Relaxed surfaces of NaLuS2 (R-3m)

Miller indices refer to the conventional cell with roughly a = 3.9 Å, c = 19.9 Å. A slab's termination, or an adsorbate's site, needn't be the most stable one. Unless it was free, the lattice is the bulk crystal's, which may come from another functional.

A (10-14) slab (6 Lu, 6 Na and 12 S atoms), relaxed in r2SCAN:
24
Lattice="3.8857 0 0 0 7.987 0 0 0 29.3501" pbc="T T F"
S 0 4.486 7.571
Na 1.943 2.35 7.669
S 0 0.112 7.792
Lu 1.943 6.214 7.907
Lu 0 0.25 10.476
Na 0 4.195 10.458
S 1.943 6.349 10.478
S 1.943 2.081 10.584
S 0 0.256 13.174
Lu 1.943 2.11 13.283
Na 1.943 6.1 13.313
S 0 3.965 13.379
S 1.943 2.132 15.971
Na 0 7.983 16.037
Lu 0 3.986 16.067
S 1.943 5.84 16.176
S 0 4.015 18.766
Na 1.943 1.902 18.892
Lu 1.943 5.846 18.874
S 0 7.735 18.872
Lu 0 7.869 21.443
S 1.943 5.984 21.558
Na 0 3.746 21.682
S 1.943 1.61 21.779

A (10-17) slab (14 Lu, 14 Na and 28 S atoms), relaxed in r2SCAN:
56
Lattice="7.7714 0 0 -1.9429 10.2622 0 0 0 30.407" pbc="T T F"
Na 5.83 9.857 7.75
S -0.012 8.08 8.305
S 3.904 8.079 8.305
Lu 1.944 6.361 8.921
Lu 5.833 6.332 8.97
S 0.013 4.575 9.068
S 3.878 4.591 9.083
Na 1.977 2.676 9.824
Na 5.797 2.674 9.821
S 0.001 0.575 10.371
S 3.888 0.573 10.438
Lu 0.022 9.033 10.81
Lu 3.868 9.031 10.811
S 1.943 7.21 11.351
S 5.832 7.222 11.379
Na 0.002 5.138 11.958
Na 3.887 5.14 11.957
S 1.941 3.128 12.628
S 5.832 3.129 12.625
Lu 0.001 1.318 13.019
Lu 3.887 1.309 13.016
S -0.006 9.765 13.412
S 3.895 9.764 13.413
Na 1.942 7.739 14.153
Na 5.83 7.739 14.158
S 0.002 5.7 14.811
S 3.884 5.697 14.801
Lu 1.945 3.879 15.205
Lu 5.826 3.882 15.202
S -0.002 2.061 15.595
S 3.888 2.064 15.606
Na 1.941 0.022 16.249
Na 5.829 0.022 16.254
S 1.934 8.259 16.993
S 5.835 8.258 16.995
Lu -0.001 6.444 17.388
Lu 3.884 6.452 17.391
S 1.939 4.632 17.782
S 5.83 4.633 17.778
Na -0.002 2.623 18.449
Na 3.885 2.621 18.45
S 1.939 0.539 19.028
S 5.828 0.551 19.056
Lu 1.961 8.992 19.596
Lu 5.806 8.991 19.596
S -0.001 7.186 20.036
S 3.883 7.188 19.969
Na 1.974 5.088 20.586
Na 5.794 5.086 20.583
S -0.013 3.186 21.339
S 3.893 3.17 21.324
Lu 1.938 1.429 21.437
Lu 5.828 1.4 21.486
S 1.925 9.944 22.102
S 5.841 9.944 22.102
Na -0.002 8.166 22.657

A (0001) slab (4 Lu, 4 Na and 8 S atoms), relaxed in r2SCAN:
16
Lattice="3.8857 0 0 0 6.7303 0 0 0 28.4551" pbc="T T F"
Na 0 0.022 8.036
S 1.943 5.607 9.412
S 0 2.242 9.455
Lu 1.943 1.145 10.933
Lu 0 4.459 10.903
S 1.943 3.382 12.403
S 0 6.709 12.4
Na 0 2.231 14.228
Na 1.943 5.621 14.227
S 1.943 1.143 16.055
S 0 4.47 16.052
Lu 0 6.707 17.522
Lu 1.943 3.393 17.552
S 0 2.245 19.043
S 1.943 5.61 19
Na 1.943 1.1 20.419

A (10-11) slab (10 Lu, 10 Na and 20 S atoms), relaxed in r2SCAN:
40
Lattice="6.978 0 0 2.1638 7.4641 0 0 0 31.8283" pbc="T T F"
Na 2.458 7.405 7.813
S 2.573 1.249 8.361
S 3.609 5.05 8.39
Lu 4.353 2.805 9.403
Lu 5.492 6.477 9.439
S 5.586 0.422 10.057
S 6.609 4.131 10.12
Na 1.051 1.764 10.8
Na 2.091 5.415 10.814
S 3.474 3.027 11.812
S 4.572 6.778 11.819
Lu 4.597 0.693 12.597
Lu 5.663 4.424 12.597
S 6.697 2.105 13.447
S 7.779 5.836 13.445
Na 2.148 3.422 14.278
Na 3.232 7.155 14.273
S 3.535 0.998 15.049
S 4.61 4.732 15.062
Lu 5.653 2.407 15.914
Lu 6.735 6.139 15.914
S 6.695 0.082 16.767
S 7.77 3.816 16.779
Na 2.18 1.392 17.55
Na 3.259 5.123 17.555
S 4.609 2.71 18.381
S 5.69 6.442 18.384
Lu 5.642 0.39 19.231
Lu 6.708 4.121 19.232
S 0.853 1.787 20.017
S 1.919 5.5 20.009
Na 3.277 3.05 21.028
Na 4.4 6.863 21.015
S 4.697 0.683 21.708
S 5.719 4.392 21.771
Lu 6.952 2.009 22.425
Lu 7.978 5.801 22.389
S 2.882 7.228 23.438
S 1.755 3.565 23.468
Na 4.033 4.873 24.015
